Relaxed crystal structures

Tl2SnF6 (P-3m1), relaxed in HSE06:
{"group": "P-3m1", "cell": {"a": 6.156, "c": 4.949}, "sites": [["Tl", "2d", "1/3", "2/3", 0.3207], ["Sn", "1a", 0, 0, 0], ["F", "6i", 0.1539, 0.8461, 0.778]]}

Cs2SnF6 (P-3m1), relaxed in HSE06:
{"group": "P-3m1", "cell": {"a": 6.396, "c": 5.128}, "sites": [["Cs", "2d", "1/3", "2/3", 0.3045], ["Sn", "1a", 0, 0, 0], ["F", "6i", 0.1485, 0.8515, 0.7866]]}

Cs2HfF6 (P-3m1), relaxed in HSE06:
{"group": "P-3m1", "cell": {"a": 6.474, "c": 5.093}, "sites": [["Cs", "2d", "1/3", "2/3", 0.3086], ["Hf", "1a", 0, 0, 0], ["F", "6i", 0.1492, 0.8508, 0.7822]]}

K2SiF6 (P-3m1), relaxed in HSE06:
{"group": "P-3m1", "cell": {"a": 5.568, "c": 4.693}, "sites": [["K", "2d", "1/3", "2/3", 0.2976], ["Si", "1a", 0, 0, 0], ["F", "6i", 0.1448, 0.8552, 0.7948]]}

Cs2SiF6 (P-3m1), relaxed in HSE06:
{"group": "P-3m1", "cell": {"a": 6.09, "c": 5.176}, "sites": [["Cs", "2d", "1/3", "2/3", 0.2947], ["Si", "1a", 0, 0, 0], ["F", "6i", 0.1324, 0.8676, 0.8128]]}

K2HfF6 (P-3m1), relaxed in HSE06:
{"group": "P-3m1", "cell": {"a": 6.012, "c": 4.753}, "sites": [["K", "2d", "1/3", "2/3", 0.3265], ["Hf", "1a", 0, 0, 0], ["F", "6i", 0.1604, 0.8396, 0.7679]]}

Ba2MgF6 (P-3m1), relaxed in HSE06:
{"group": "P-3m1", "cell": {"a": 5.776, "c": 4.501}, "sites": [["Ba", "2d", "1/3", "2/3", 0.2711], ["Mg", "1a", 0, 0, 0], ["F", "6i", 0.1696, 0.8304, 0.7698]]}

Sr2MgF6 (P-3m1), relaxed in HSE06:
{"group": "P-3m1", "cell": {"a": 5.621, "c": 4.182}, "sites": [["Sr", "2d", "1/3", "2/3", 0.2693], ["Mg", "1a", 0, 0, 0], ["F", "6i", 0.1747, 0.8253, 0.7622]]}

Ba2BeF6 (P-3m1), relaxed in HSE06:
{"group": "P-3m1", "cell": {"a": 5.475, "c": 4.611}, "sites": [["Ba", "2d", "1/3", "2/3", 0.2669], ["Be", "1a", 0, 0, 0], ["F", "6i", 0.1569, 0.8431, 0.7858]]}
